Relaxed structures from a DFT study of these cases:
- tetrakis(dimethylamido)hafnium adsorbed on a full inhibitor layer of aniline (bound by aniline → C6H6N* + ½ H2; 4.3 per nm²) on bare NiAl(110)
- the reaction Hf(NMe2)4 → C8H23HfN4* + H* (by C-H scission; Hf(NMe2)4 = tetrakis(dimethylamido)hafnium) at a full inhibitor layer of aniline (bound by aniline → C6H6N* + ½ H2; 4.3 per nm²) on bare NiAl(110)
- the reaction [C6H6N]* + Hf(NMe2)4 → NMe2* + [C6H6N]Hf(NMe2)3 (Hf(NMe2)4 = tetrakis(dimethylamido)hafnium) at a full inhibitor layer of aniline (bound by aniline → C6H6N* + ½ H2; 4.3 per nm²) on bare NiAl(110)
- the reaction Hf(NMe2)4 → Hf(NMe2)3* + NMe2* (Hf(NMe2)4 = tetrakis(dimethylamido)hafnium) at a full inhibitor layer of aniline (bound by aniline → C6H6N* + ½ H2; 4.3 per nm²) on bare NiAl(110)
- tetrakis(dimethylamido)hafnium adsorbed on a full inhibitor layer of aniline (bound by aniline → C6H6N* + ½ H2; 4.3 per nm²), less one molecule per cell, on bare NiAl(110)
- the reaction Hf(NMe2)4 → C8H23HfN4* + H* (by C-H scission; Hf(NMe2)4 = tetrakis(dimethylamido)hafnium) at a full inhibitor layer of aniline (bound by aniline → C6H6N* + ½ H2; 4.3 per nm²), less one molecule per cell, on bare NiAl(110)
- the reaction [C6H6N]* + Hf(NMe2)4 → NMe2* + [C6H6N]Hf(NMe2)3 (Hf(NMe2)4 = tetrakis(dimethylamido)hafnium) at a full inhibitor layer of aniline (bound by aniline → C6H6N* + ½ H2; 4.3 per nm²), less one molecule per cell, on bare NiAl(110)
- the reaction Hf(NMe2)4 → Hf(NMe2)3* + NMe2* (Hf(NMe2)4 = tetrakis(dimethylamido)hafnium) at a full inhibitor layer of aniline (bound by aniline → C6H6N* + ½ H2; 4.3 per nm²), less one molecule per cell, on bare NiAl(110)

They can include metastable forms and reference structures, such as a clean host or a free molecule. Learned potentials proposed many of the starting structures, and made any amorphous part.

A slab (Al32C32H48HfN8Ni32), relaxed in r2SCAN+rVV10 with the first 32 atoms held:
153
Lattice="11.4299 0 0 -5.7149 8.0822 0 0 0 32.5" pbc="T T F"
Al 1.429 0 6
Al 4.286 0 6
Al 7.144 0 6
Al 10.001 0 6
Ni 0 2.021 6
Ni 2.857 2.021 6
Ni 5.715 2.021 6
Ni 8.572 2.021 6
Al -1.429 4.041 6
Al 1.429 4.041 6
Al 4.286 4.041 6
Al 7.144 4.041 6
Ni -2.857 6.062 6
Ni 0 6.062 6
Ni 2.857 6.062 6
Ni 5.715 6.062 6
Ni 0 0 8.021
Ni 2.857 0 8.021
Ni 5.715 0 8.021
Ni 8.572 0 8.021
Al -1.429 2.021 8.021
Al 1.429 2.021 8.021
Al 4.286 2.021 8.021
Al 7.144 2.021 8.021
Ni -2.857 4.041 8.021
Ni 0 4.041 8.021
Ni 2.858 4.041 8.021
Ni 5.715 4.041 8.021
Al -4.286 6.062 8.021
Al -1.429 6.062 8.021
Al 1.429 6.062 8.021
Al 4.286 6.062 8.021
Al 7.125 0.002 9.998
Ni 2.898 2 10.032
Ni 5.677 2.045 10.002
Al 1.457 4.002 10.018
Al 4.259 4.049 10.03
Al 7.202 4.022 10.021
Ni 0.024 6.037 10.04
Al -4.308 8.067 10.04
Al -1.399 8.056 9.96
Ni -0.056 1.991 10.064
Ni 8.596 1.997 10.073
Al -1.457 4.027 10.052
Ni 2.769 6.03 10.078
Ni 5.758 6.043 10.052
Ni -2.865 6.065 10.059
Al 4.292 8.041 10.052
Ni 2.978 0.033 11.821
Ni 0.054 4.057 11.841
Ni 5.789 4.068 11.832
Ni 2.774 8.043 11.891
Ni -0.021 8.056 11.9
Al 1.411 1.998 11.996
Al 7.065 1.982 12.035
Ni 2.876 4.054 12.038
Al 4.251 6.069 12.006
Ni 8.569 3.983 12.089
Al -1.427 6.053 12.078
Ni 5.721 8.071 12.062
Al 9.983 1.918 12.246
Al 4.309 1.983 12.234
Al -4.229 6.007 12.233
Al 1.383 6.074 12.546
N 3.717 3.189 13.675
N -4.848 7.147 13.658
N -1.965 2.944 13.794
H -1.27 3.657 14.005
H 4.527 3.728 13.982
H -4.142 7.801 13.997
H 1.08 2.969 14.192
H 7.69 0.907 14.317
N 1.495 5.845 14.403
H -0.815 7.189 14.473
H 2.354 5.377 14.678
H 4.29 8.034 14.729
C 3.099 2.651 14.839
C 5.889 6.613 14.8
C 1.717 2.505 14.944
C 8.855 2.593 15.023
H 7.363 5.083 15.138
C 7.944 1.539 15.164
C 4.705 7.185 15.259
C -0.581 6.646 15.384
C 6.433 5.523 15.485
C 0.635 5.936 15.468
H 4.983 2.335 15.824
C 3.906 2.234 15.903
H 0.068 1.811 16.134
C 1.146 1.91 16.067
H -1.508 4.127 16.085
C -2.222 3.316 16.171
C 7.393 1.24 16.407
C 4.073 6.676 16.389
H -2.379 7.261 16.356
H 6.69 0.416 16.484
C -1.445 6.724 16.466
C 5.797 5.017 16.611
C 0.937 5.324 16.706
H 3.154 7.136 16.734
H 1.852 4.749 16.797
C 3.332 1.68 17.035
C 1.953 1.501 17.117
H 6.238 4.174 17.129
C 4.611 5.587 17.064
C 8.67 3.002 17.409
C 7.749 1.966 17.537
C -1.12 6.14 17.687
H 3.97 1.351 17.848
C 0.081 5.439 17.79
H 4.118 5.194 17.947
H 1.514 1.059 18.001
H 10.694 0.426 18.28
H -2.455 3.58 18.274
H 7.321 1.723 18.502
H -1.796 6.216 18.531
H -4.551 6.828 18.572
H 0.348 4.951 18.721
H 4.985 3.25 18.867
H 2.476 3.454 19.154
C 10.679 0.493 19.38
H 2.198 6.803 19.562
H 9.657 0.738 19.677
H -0.11 1.344 19.665
C -4.671 7.004 19.653
C 5.066 3.457 19.945
H -3.965 7.801 19.942
N 5.398 7.346 20.006
H 6.025 3.963 20.106
C 2.691 3.607 20.224
H 7.079 6.093 20.173
H 7.195 0.169 20.277
N 3.966 4.258 20.436
H 5.12 2.483 20.459
H 0.74 6.662 20.547
C 1.702 7.189 20.466
H 2.66 2.613 20.699
H 1.88 4.202 20.652
Hf 4.297 6.121 21.215
N 2.529 7.007 21.641
H 7.409 0.507 22.763
C 1.907 7.512 22.841
H -5.244 7.792 22.838
N 5.399 5.844 22.901
H 0.951 7.007 23.045
H 4.879 3.838 23.222
C 6.257 6.882 23.439
H -4.117 6.569 23.451
H 6.546 4.241 23.674
C 5.51 4.615 23.658
H 2.561 7.357 23.699
H 5.984 7.139 24.473
H 5.203 4.754 24.705

A slab (Al32C32H48HfN8Ni32), relaxed in r2SCAN+rVV10 with the first 32 atoms held:
153
Lattice="11.4299 0 0 -5.7149 8.0822 0 0 0 32.5" pbc="T T F"
Al 1.429 0 6
Al 4.286 0 6
Al 7.144 0 6
Al 10.001 0 6
Ni 0 2.021 6
Ni 2.857 2.021 6
Ni 5.715 2.021 6
Ni 8.572 2.021 6
Al -1.429 4.041 6
Al 1.429 4.041 6
Al 4.286 4.041 6
Al 7.144 4.041 6
Ni -2.857 6.062 6
Ni 0 6.062 6
Ni 2.857 6.062 6
Ni 5.715 6.062 6
Ni 0 0 8.021
Ni 2.857 0 8.021
Ni 5.715 0 8.021
Ni 8.572 0 8.021
Al -1.429 2.021 8.021
Al 1.429 2.021 8.021
Al 4.286 2.021 8.021
Al 7.144 2.021 8.021
Ni -2.857 4.041 8.021
Ni 0 4.041 8.021
Ni 2.858 4.041 8.021
Ni 5.715 4.041 8.021
Al -4.286 6.062 8.021
Al -1.429 6.062 8.021
Al 1.429 6.062 8.021
Al 4.286 6.062 8.021
Al 7.125 0.001 9.993
Ni 2.897 1.996 10.029
Ni 5.676 2.044 10.001
Al 1.457 4 10.014
Al 4.256 4.047 10.029
Al 7.202 4.021 10.019
Ni 0.024 6.036 10.03
Al -4.309 8.065 10.039
Al -1.399 8.054 9.96
Ni -0.057 1.989 10.061
Ni 8.597 1.996 10.07
Al -1.455 4.026 10.051
Ni 2.771 6.029 10.068
Ni 5.755 6.04 10.05
Ni -2.865 6.063 10.059
Al 4.291 8.04 10.05
Ni 2.976 0.028 11.817
Ni 0.06 4.058 11.838
Ni 5.787 4.066 11.827
Ni 2.77 8.04 11.885
Ni -0.014 8.053 11.893
Al 1.409 1.997 11.991
Al 7.066 1.981 12.029
Ni 2.869 4.055 12.037
Al 4.247 6.068 12
Ni 8.571 3.981 12.083
Al -1.422 6.05 12.071
Ni 5.719 8.067 12.059
Al 9.984 1.915 12.238
Al 4.308 1.978 12.224
Al -4.228 6.004 12.226
Al 1.383 6.07 12.549
N 3.717 3.183 13.663
N -4.847 7.137 13.654
N -1.963 2.946 13.784
H -1.267 3.657 13.995
H 4.527 3.726 13.965
H -4.148 7.8 13.99
H 1.082 2.987 14.226
H 7.692 0.909 14.303
N 1.501 5.873 14.408
H -0.826 7.191 14.448
H 2.367 5.428 14.699
C 3.11 2.65 14.836
C 5.89 6.608 14.797
H 4.335 8.078 14.766
C 1.728 2.525 14.97
C 8.858 2.593 15.013
H 7.318 5.028 15.093
C 7.947 1.538 15.151
C 4.733 7.212 15.283
C -0.595 6.655 15.363
C 6.408 5.492 15.46
C 0.629 5.962 15.465
H 5.009 2.305 15.779
C 3.932 2.222 15.884
C 1.174 1.943 16.109
H -1.505 4.124 16.078
H 0.097 1.861 16.2
C -2.218 3.312 16.163
H -2.414 7.249 16.31
C 7.396 1.236 16.393
C -1.474 6.726 16.434
C 4.103 6.711 16.417
H 6.693 0.412 16.468
C 5.773 4.993 16.59
C 0.928 5.368 16.712
H 1.852 4.809 16.817
H 3.204 7.196 16.781
C 3.377 1.681 17.03
C 1.997 1.526 17.144
H 6.196 4.132 17.094
C 4.616 5.598 17.072
C 8.674 2.994 17.4
C 7.753 1.958 17.525
C -1.154 6.156 17.663
H 4.028 1.344 17.829
C 0.058 5.477 17.785
H 1.57 1.097 18.039
H 4.128 5.214 17.961
H 10.702 0.534 18.334
H -2.451 3.571 18.267
H 7.324 1.712 18.49
H -1.841 6.225 18.498
H -4.609 6.863 18.539
H 0.324 5.002 18.723
H 4.985 3.262 18.904
H 2.467 3.536 19.1
C 10.714 0.577 19.434
C -4.7 7.005 19.627
H 2.209 6.994 19.562
H -0.033 1.393 19.724
H 9.71 0.858 19.761
H -3.951 7.756 19.931
C 5.024 3.469 19.984
N 5.395 7.399 20.022
H 7.017 6.061 20.106
C 2.649 3.699 20.174
H 5.993 3.936 20.192
H 7.211 0.311 20.376
N 3.934 4.314 20.423
H 5.012 2.495 20.5
H 0.735 6.798 20.516
C 1.704 7.318 20.486
H 1.842 4.324 20.565
H 2.571 2.713 20.662
Hf 4.284 6.172 21.215
N 2.512 7.041 21.657
H -4.893 7.615 22.722
H 7.39 0.457 22.889
N 5.381 5.872 22.9
C 1.873 7.456 22.882
H 0.907 6.951 23.028
H 4.471 4.031 23.338
H -4.028 6.234 23.423
C 6.429 6.749 23.379
C 5.245 4.694 23.732
H 2.509 7.224 23.738
H 6.184 4.12 23.782
H 6.216 7.119 24.393
H 4.972 4.956 24.765

A slab (Al32C24H24N4Ni32), relaxed in r2SCAN+rVV10 with the first 32 atoms held:
116
Lattice="11.4299 0 0 -5.7149 8.0822 0 0 0 27.5" pbc="T T F"
Al 1.429 0 6
Al 4.286 0 6
Al 7.144 0 6
Al 10.001 0 6
Ni 0 2.021 6
Ni 2.857 2.021 6
Ni 5.715 2.021 6
Ni 8.572 2.021 6
Al -1.429 4.041 6
Al 1.429 4.041 6
Al 4.286 4.041 6
Al 7.144 4.041 6
Ni -2.857 6.062 6
Ni 0 6.062 6
Ni 2.857 6.062 6
Ni 5.715 6.062 6
Ni 0 0 8.021
Ni 2.857 0 8.021
Ni 5.715 0 8.021
Ni 8.572 0 8.021
Al -1.429 2.021 8.021
Al 1.429 2.021 8.021
Al 4.286 2.021 8.021
Al 7.144 2.021 8.021
Ni -2.857 4.041 8.021
Ni 0 4.041 8.021
Ni 2.858 4.041 8.021
Ni 5.715 4.041 8.021
Al -4.286 6.062 8.021
Al -1.429 6.062 8.021
Al 1.429 6.062 8.021
Al 4.286 6.062 8.021
Al 1.423 0.016 10.002
Al 7.144 0.022 10.011
Ni 2.894 2.019 10.019
Ni 5.649 2.007 10.016
Al 1.438 4.048 10.008
Al 4.312 4.06 9.963
Ni 0.034 6.07 10.05
Ni 2.839 6.064 10.02
Al -1.453 8.056 9.998
Al 4.3 8.075 10.006
Ni 8.618 2.016 10.071
Ni -0.02 2.069 10.058
Al 7.157 4.005 10.068
Al -1.429 4.058 10.099
Ni -2.938 6.022 10.068
Ni 5.759 6.064 10.052
Ni 2.976 3.988 11.82
Ni 5.671 0.01 11.875
Ni 8.592 0.035 11.892
Ni 5.654 4.014 11.894
Ni -5.707 8.071 11.896
Ni -2.877 8.075 11.882
Al 1.454 2 12.045
Al 7.073 1.995 12.037
Ni 0.158 4.106 11.982
Al -1.481 6.1 12.016
Ni 8.55 4.031 12.08
Al 4.271 6.081 12.059
Al -1.361 1.99 12.229
Al 1.472 6.179 12.223
Al 7.085 6.022 12.509
Al 4.263 1.976 12.56
N -2.022 2.988 13.714
N 0.934 5.072 13.697
H 1.642 4.38 13.938
H -1.415 3.722 14.072
H 9.061 0.383 14.347
H 1.986 0.911 14.311
H 4.628 5.195 14.307
N 4.393 2.078 14.423
N -4.299 6.194 14.369
H -0.361 7.393 14.374
H -3.406 6.557 14.694
H 5.274 2.464 14.754
C 8.688 2.453 14.826
C 0.227 5.375 14.895
C 8.566 1.075 15.024
C -0.414 6.6 15.114
C 2.232 1.352 15.273
C 4.947 5.574 15.273
C 6.265 6.041 15.431
C 3.494 1.953 15.456
H 8.245 4.388 15.626
C 8.133 3.321 15.768
H 0.73 3.477 15.762
C 0.224 4.423 15.92
C 7.86 0.58 16.116
H 0.359 0.784 16.129
H 3.053 5.168 16.176
C 1.325 1.239 16.316
C 4.065 5.524 16.339
C -1.046 6.847 16.329
H 2.063 7.591 16.253
H -1.512 7.812 16.49
C 6.678 6.342 16.744
C 3.806 2.402 16.755
C 7.447 2.824 16.865
H 4.766 2.871 16.927
H -3.732 6.67 16.906
C 7.291 1.45 17.036
C -0.403 4.679 17.129
C -1.047 5.893 17.34
C 1.652 1.685 17.593
H 7.025 3.522 17.581
C 4.474 5.882 17.621
C 2.903 2.263 17.797
C 5.798 6.267 17.811
H 6.737 1.06 17.883
H -0.383 3.921 17.903
H -1.536 6.099 18.285
H 0.95 1.574 18.41
H 3.782 5.838 18.452
H 3.182 2.62 18.783
H 6.152 6.526 18.804

A slab (Al32C32H48HfN8Ni32), relaxed in r2SCAN+rVV10 with the first 32 atoms held:
153
Lattice="11.4299 0 0 -5.7149 8.0822 0 0 0 32.5" pbc="T T F"
Al 1.429 0 6
Al 4.286 0 6
Al 7.144 0 6
Al 10.001 0 6
Ni 0 2.021 6
Ni 2.857 2.021 6
Ni 5.715 2.021 6
Ni 8.572 2.021 6
Al -1.429 4.041 6
Al 1.429 4.041 6
Al 4.286 4.041 6
Al 7.144 4.041 6
Ni -2.857 6.062 6
Ni 0 6.062 6
Ni 2.857 6.062 6
Ni 5.715 6.062 6
Ni 0 0 8.021
Ni 2.857 0 8.021
Ni 5.715 0 8.021
Ni 8.572 0 8.021
Al -1.429 2.021 8.021
Al 1.429 2.021 8.021
Al 4.286 2.021 8.021
Al 7.144 2.021 8.021
Ni -2.857 4.041 8.021
Ni 0 4.041 8.021
Ni 2.858 4.041 8.021
Ni 5.715 4.041 8.021
Al -4.286 6.062 8.021
Al -1.429 6.062 8.021
Al 1.429 6.062 8.021
Al 4.286 6.062 8.021
Al 1.423 0.038 10.008
Al 7.143 0.017 10.008
Ni 2.902 2.027 10.039
Ni 5.67 2.01 10.044
Al 1.417 4.035 10.037
Al 7.146 4.024 9.996
Al 4.326 4.067 9.971
Ni -2.92 6.067 10.006
Ni 0.026 6.057 10.041
Ni 2.834 6.053 10.021
Al -1.44 8.065 10.004
Al 4.295 8.08 10.029
Ni 8.604 2.018 10.053
Ni -0.05 2.052 10.096
Al -1.432 4.056 10.066
Ni 5.768 6.105 10.059
Ni 2.994 3.975 11.819
Ni 8.562 0.003 11.9
Ni 5.749 4.057 11.867
Ni 8.485 4.063 11.912
Ni -2.849 8.059 11.893
Ni -0.023 8.067 11.882
Ni 0.015 4.032 11.994
Al -1.502 6.065 12.004
Ni -5.686 8.063 11.959
Al 1.438 1.979 12.055
Al 7.13 1.998 12.072
Al 4.284 6.064 12.055
Al 1.444 6.127 12.191
Al 9.985 1.982 12.449
Al 4.307 1.979 12.461
Al 7.085 6.038 12.634
H 0.349 0.764 13.232
N 0.992 4.945 13.65
H 1.756 4.279 13.771
N 4.633 2.319 14.286
N -1.632 2.451 14.305
H 5.378 2.993 14.443
H -1.334 3.415 14.437
H -0.711 6.932 14.417
H 2.572 0.658 14.52
N -4.169 5.962 14.515
H 4.564 5.899 14.571
H 8.738 0.02 14.667
H -3.192 5.948 14.793
C 0.49 5.208 14.934
C -0.405 6.252 15.208
C 9.048 2.051 15.35
C 4.001 1.99 15.449
C 8.518 0.733 15.456
C 2.902 1.107 15.452
C 5.043 5.868 15.543
C 6.452 5.874 15.617
H 1.667 3.626 15.807
C 0.953 4.423 16.001
H -2.319 3.972 16.329
C 8.729 2.959 16.399
C 7.736 0.368 16.527
C -0.836 6.481 16.509
H 1.439 0.078 16.588
C 2.262 0.777 16.631
H 3.176 5.766 16.564
H 1.599 7.454 16.563
C 4.404 2.53 16.691
H 5.231 3.23 16.71
C 4.252 5.804 16.679
H -1.506 7.311 16.702
C 7.003 5.805 16.919
H -3.348 5.82 17.027
H 10.352 0.334 17.155
C 0.54 4.682 17.296
H 0.132 1.744 17.366
C 7.909 2.602 17.439
C 7.437 1.275 17.574
C -0.375 5.696 17.558
C -0.679 1.139 17.763
C 2.679 1.297 17.856
C 3.751 2.19 17.863
C 4.816 5.77 17.953
C 6.207 5.771 18.05
H 0.966 4.094 18.098
H 6.533 1.071 18.156
H 7.623 3.362 18.158
H -0.708 5.894 18.567
H 2.188 1.005 18.778
H 4.075 2.64 18.797
H 4.194 5.717 18.841
N 10.276 1.346 18.926
H 6.687 5.749 19.023
H 0.463 2.621 19.41
H -1.158 3.347 19.552
C -0.571 2.438 19.707
H 6.126 2.672 19.661
Hf 8.331 0.581 19.897
H 0.632 5.228 20.033
H -0.969 7.106 20.104
H 5.778 7.711 20.116
H 2.353 5.547 20.283
N 1.148 7.269 20.254
H 5.346 0.652 20.379
H 6.826 4.059 20.488
C 6.577 2.995 20.602
C 1.348 5.87 20.562
C -0.192 7.685 20.624
H -0.606 2.18 20.765
N 7.756 2.218 20.936
C 5.366 7.46 21.091
H 5.516 6.38 21.247
N 3.965 7.805 21.175
H 5.806 2.922 21.384
H 1.214 5.673 21.638
H -0.368 7.561 21.705
H -5.474 7.975 21.866
H 8.68 3.756 22.049
C 8.349 2.714 22.164
H 9.212 2.112 22.45
C 3.447 7.419 22.479
H 2.389 7.676 22.576
H 3.552 6.338 22.651
H 7.627 2.692 22.993
H 3.993 7.93 23.286

A slab (Al32C26H42HfN7Ni32), relaxed in r2SCAN+rVV10 with the first 32 atoms held:
140
Lattice="11.4299 0 0 -5.7149 8.0822 0 0 0 30" pbc="T T F"
Al 1.429 0 6
Al 4.286 0 6
Al 7.144 0 6
Al 10.001 0 6
Ni 0 2.021 6
Ni 2.857 2.021 6
Ni 5.715 2.021 6
Ni 8.572 2.021 6
Al -1.429 4.041 6
Al 1.429 4.041 6
Al 4.286 4.041 6
Al 7.144 4.041 6
Ni -2.857 6.062 6
Ni 0 6.062 6
Ni 2.857 6.062 6
Ni 5.715 6.062 6
Ni 0 0 8.021
Ni 2.857 0 8.021
Ni 5.715 0 8.021
Ni 8.572 0 8.021
Al -1.429 2.021 8.021
Al 1.429 2.021 8.021
Al 4.286 2.021 8.021
Al 7.144 2.021 8.021
Ni -2.857 4.041 8.021
Ni 0 4.041 8.021
Ni 2.858 4.041 8.021
Ni 5.715 4.041 8.021
Al -4.286 6.062 8.021
Al -1.429 6.062 8.021
Al 1.429 6.062 8.021
Al 4.286 6.062 8.021
Al 1.411 0.002 10.048
Al 7.138 0.021 10.006
Ni 2.875 2.014 9.977
Ni 5.682 2.016 9.985
Al 1.428 4.034 10.002
Al 4.308 4.053 9.961
Ni 2.82 6.064 10.016
Al -1.429 8.066 9.969
Ni -0.032 2.035 10.143
Ni 8.603 2.024 10.09
Al -1.42 4.042 10.094
Al 7.161 4.024 10.061
Ni -2.901 6.042 10.066
Ni 0.03 6.061 10.059
Ni 5.741 6.067 10.087
Al 4.313 8.08 10.059
Ni 2.968 4.012 11.821
Ni 2.949 0.037 11.86
Ni 5.675 0.007 11.894
Ni 8.533 0.039 11.903
Ni 5.658 4.06 11.905
Ni 0.16 4.076 11.982
Al -1.468 6.105 12.036
Al 4.21 6.078 12.045
Ni 0.032 0.018 12.074
Al 1.501 2.013 12.056
Al 7.041 2.015 12.051
Ni -2.868 4.058 12.067
Al 4.287 2.025 12.165
Al 1.44 6.184 12.248
Al 9.997 1.977 12.29
Al 7.138 6.016 12.285
N -2.072 3.094 13.732
N 1.019 4.974 13.683
H 1.796 4.324 13.82
N -4.917 7.104 13.759
H -1.371 3.755 14.055
H -4.224 7.773 14.084
H 8.044 0.835 14.444
H 5.347 4.776 14.449
H -0.217 7.167 14.66
C 8.421 2.928 14.786
C 5.545 6.895 14.776
C 0.382 5.119 14.935
C 7.772 1.713 15.02
C 4.964 5.64 14.983
C -0.222 6.315 15.334
H -0.163 0.869 15.397
H -2.799 4.964 15.432
H 0.848 3.107 15.504
C 8.132 4.018 15.615
C 5.117 7.97 15.564
C 0.391 4.038 15.827
C 3.928 5.488 15.902
C 6.825 1.611 16.036
H 3.48 4.508 16.036
H 3.025 0.703 16.068
H 6.34 0.658 16.204
C 4.112 7.803 16.502
C 7.214 3.897 16.644
C -0.776 6.42 16.604
C 3.487 6.566 16.656
H 1.751 1.653 16.846
H 3.439 2.204 16.911
C 6.541 2.695 16.853
H -1.219 7.357 16.927
C 2.795 1.321 16.954
H 9.496 0.572 17.086
C -0.167 4.151 17.09
H 7.003 4.754 17.274
H 2.67 6.45 17.359
H -3.431 6.84 17.402
C -0.749 5.349 17.489
H 5.818 2.608 17.657
H -0.149 3.298 17.76
N 2.989 0.591 18.19
C -3.612 7.525 18.245
H -4.671 7.819 18.193
H 0.655 7.777 18.34
H 2.513 4.399 18.41
H -1.186 5.448 18.477
H 4.959 4.967 18.699
H 7.705 0.565 19.11
H -3.467 6.959 19.17
C 1.075 8.066 19.303
H 1.847 3.094 19.391
C 2.588 3.907 19.389
N 3.92 3.39 19.645
C 4.923 4.43 19.659
Hf 3.917 1.379 19.843
H 5.91 4.002 19.848
H 1.38 7.144 19.825
N 5.834 0.743 20.071
H 2.273 4.633 20.154
H 4.717 5.178 20.439
H 7.27 1.777 21.241
C 6.379 1.142 21.357
H -2.01 7.003 21.389
N 2.85 0.842 21.498
H 5.642 1.713 21.937
H 1.874 2.645 21.934
H 6.667 0.272 21.968
H -3.684 7.023 21.969
C -2.729 7.57 21.993
C 1.959 1.627 22.32
H 0.947 1.194 22.355
H -2.366 7.548 23.032
H 2.316 1.695 23.359

A slab (Al32C26H42HfN7Ni32), relaxed in r2SCAN+rVV10 with the first 32 atoms held:
140
Lattice="11.4299 0 0 -5.7149 8.0822 0 0 0 30" pbc="T T F"
Al 1.429 0 6
Al 4.286 0 6
Al 7.144 0 6
Al 10.001 0 6
Ni 0 2.021 6
Ni 2.857 2.021 6
Ni 5.715 2.021 6
Ni 8.572 2.021 6
Al -1.429 4.041 6
Al 1.429 4.041 6
Al 4.286 4.041 6
Al 7.144 4.041 6
Ni -2.857 6.062 6
Ni 0 6.062 6
Ni 2.857 6.062 6
Ni 5.715 6.062 6
Ni 0 0 8.021
Ni 2.857 0 8.021
Ni 5.715 0 8.021
Ni 8.572 0 8.021
Al -1.429 2.021 8.021
Al 1.429 2.021 8.021
Al 4.286 2.021 8.021
Al 7.144 2.021 8.021
Ni -2.857 4.041 8.021
Ni 0 4.041 8.021
Ni 2.858 4.041 8.021
Ni 5.715 4.041 8.021
Al -4.286 6.062 8.021
Al -1.429 6.062 8.021
Al 1.429 6.062 8.021
Al 4.286 6.062 8.021
Al 1.407 0 10.047
Al 7.145 0.023 10.01
Ni 2.871 2.017 9.978
Ni 5.673 2.024 9.984
Al 1.432 4.039 10.008
Al 4.298 4.055 9.963
Ni 2.823 6.066 10.011
Al -1.427 8.065 9.963
Al 10.029 0.002 10.065
Ni -0.015 2.036 10.124
Ni 8.611 2.024 10.102
Al -1.415 4.042 10.097
Al 7.158 4.021 10.059
Ni -2.907 6.038 10.065
Ni 0.037 6.064 10.065
Ni 5.736 6.067 10.072
Ni 2.952 0.036 11.842
Ni 2.959 4.021 11.84
Ni 5.673 0.001 11.887
Ni 8.536 0.038 11.919
Ni 5.642 4.046 11.9
Al 7.036 2.004 12.04
Ni 0.166 4.09 11.997
Al -1.48 6.087 12.026
Al 4.216 6.076 12.03
Ni 0.033 0.013 12.081
Al 1.505 2.023 12.063
Ni 8.555 4.043 12.066
Al 4.279 2.019 12.174
Al -1.383 2.005 12.26
Al 7.118 5.996 12.26
Al 1.442 6.175 12.275
N 9.232 2.98 13.709
N 0.955 5.03 13.752
N -4.805 7.132 13.756
H -4.031 7.77 13.936
H 1.717 4.393 13.978
H -1.62 3.64 14.222
H -0.714 7.057 14.374
H 4.887 5.173 14.464
C 8.255 2.408 14.592
H 9.177 0.465 14.653
H 7.142 4.228 14.788
C 0.101 5.123 14.867
C 5.875 7.029 14.946
C 8.323 1.06 14.959
C -0.779 6.201 15.038
C 7.181 3.177 15.052
C 4.979 5.981 15.186
C 7.301 0.482 15.709
H 0.769 3.259 15.708
H 0.991 0.755 15.755
C 6.165 2.595 15.795
C 0.086 4.097 15.825
C -5.413 8.016 15.932
H 1.646 7.512 15.963
C 6.209 1.239 16.107
H 5.329 3.204 16.118
C -1.698 6.203 16.081
H -2.382 7.04 16.179
C 4.223 5.952 16.352
H 3.519 5.14 16.506
H 5.4 0.786 16.671
H 3.03 1.662 16.858
C -0.816 4.121 16.878
C -1.734 5.161 17
C 5.276 7.968 17.103
C 4.363 6.941 17.319
H -0.82 3.308 17.594
H 8.226 2.626 17.708
H 3.736 3.028 17.736
H -0.312 0.666 17.846
C 3.097 2.148 17.848
H -2.456 5.164 17.808
H 6.455 4.398 17.972
H 2.085 2.504 18.104
H 3.77 6.914 18.225
H -3.203 7.649 18.222
H 0.045 7.147 18.329
C 8.072 2.385 18.77
N 3.625 1.263 18.857
H 8.291 1.324 18.907
C 6.39 4.079 19.023
H 1.508 6.418 19.005
C 2.733 0.152 19.127
N 6.721 2.679 19.191
C 0.482 6.74 19.246
H 8.809 2.966 19.351
H 5.367 4.285 19.365
H 1.766 0.491 19.531
H -0.089 5.834 19.5
H 7.06 4.731 19.608
H -2.539 7.549 19.859
Hf 5.321 1.449 19.994
N 0.459 7.713 20.318
H 2.071 6.885 21.406
C 1.02 7.183 21.54
H 2.798 1.655 21.736
N 4.808 2.259 21.789
H 0.475 6.291 21.886
H 6.724 3.041 22.148
H 0.979 7.929 22.336
C 3.487 2.212 22.376
H 3.067 3.221 22.516
C 5.738 2.997 22.618
H 5.4 4.031 22.788
H 3.497 1.725 23.362
H 5.859 2.53 23.608
